Relaxed point defects in MgAl20Li2 (I4/mmm)

Each is one defect in a periodic cell, named by the atoms that it adds and removes. Nearby atoms may have rearranged, and its site needn't be the most stable one. Unless it was free, the lattice is the bulk crystal's, which may come from another functional.

One interstitial H atom (Al80HLi8Mg4), relaxed in r2SCAN with the lattice free:
93
Lattice="-5.6165 0.0013 -0.0004 0.0013 -5.6165 0.0004 -1.4015 1.4015 47.719" pbc="T T T"
Al -4.21 -4.216 2.205
Al -1.404 -4.217 2.206
Al -4.211 -1.41 2.205
Al -1.405 -1.411 2.205
Al -5.615 -2.813 4.233
Al -2.807 -2.814 4.236
Al -5.616 -0.005 4.229
Al -2.808 -0.006 4.233
Al -4.211 -4.219 6.299
Al -1.401 -4.22 6.3
Al -4.212 -1.409 6.299
Al -1.402 -1.41 6.299
Al -5.615 -2.814 8.33
Al -2.807 -2.814 8.33
Al -5.615 -0.006 8.329
Al -2.807 -0.006 8.33
Al -4.212 -4.219 10.36
Al -1.401 -4.22 10.361
Al -4.212 -1.409 10.36
Al -1.402 -1.409 10.36
Al -5.614 -2.814 12.375
Al -2.806 -2.815 12.376
Al -5.615 -0.006 12.379
Al -2.807 -0.007 12.375
Al -4.211 -4.219 14.408
Al -1.402 -4.219 14.409
Al -4.211 -1.41 14.409
Al -1.402 -1.41 14.408
Al -5.615 -2.814 16.442
Al -2.806 -2.815 16.437
Al -5.615 -0.006 16.434
Al -2.807 -0.006 16.442
Al -4.201 -4.212 18.512
Al -1.408 -4.213 18.513
Al -4.201 -1.42 18.513
Al -1.409 -1.42 18.512
Al -5.613 -0.008 20.457
Al -5.612 -2.817 20.568
Al -2.804 -2.817 20.564
Al -2.804 -0.009 20.568
Li -4.268 -4.283 22.657
Li -1.338 -4.283 22.658
Li -4.269 -1.352 22.656
Li -1.338 -1.353 22.657
H -5.606 -0.015 23.248
Li -2.809 -2.812 25.121
Li -5.621 0 25.067
Li -5.619 -2.81 25.155
Li -2.811 -0.002 25.155
Al -4.214 -4.216 27.145
Al -1.405 -4.216 27.145
Al -4.214 -1.407 27.149
Al -1.405 -1.407 27.145
Al -5.617 -2.812 29.163
Al -2.808 -2.813 29.166
Al -5.618 -0.003 29.164
Al -2.809 -0.004 29.163
Al -4.21 -4.216 31.238
Al -1.404 -4.217 31.238
Al -4.211 -1.41 31.239
Al -1.405 -1.411 31.238
Al -5.615 -2.813 33.265
Al -2.808 -2.813 33.268
Al -5.616 -0.005 33.263
Al -2.808 -0.006 33.265
Al -4.213 -4.218 35.294
Al -1.404 -4.217 35.293
Al -4.211 -1.41 35.295
Al -1.403 -1.408 35.294
Al -5.614 -2.813 37.308
Al -2.808 -2.813 37.309
Al -5.616 -0.005 37.308
Al -2.808 -0.007 37.308
Al -4.212 -4.217 39.338
Al -1.402 -4.219 39.337
Al -4.211 -1.41 39.337
Al -1.403 -1.409 39.338
Al -5.616 -2.812 41.367
Al -2.808 -2.813 41.368
Al -5.616 -0.005 41.368
Al -2.809 -0.005 41.367
Al -4.21 -4.218 43.435
Al -1.402 -4.219 43.431
Al -4.212 -1.409 43.431
Al -1.403 -1.411 43.435
Al -5.615 -2.814 45.461
Al -2.806 -2.815 45.461
Al -5.614 -0.007 45.462
Al -2.807 -0.006 45.461
Mg -4.211 -1.41 47.692
Mg -1.402 -1.413 47.693
Mg -4.21 1.398 47.693
Mg -1.401 1.396 47.692
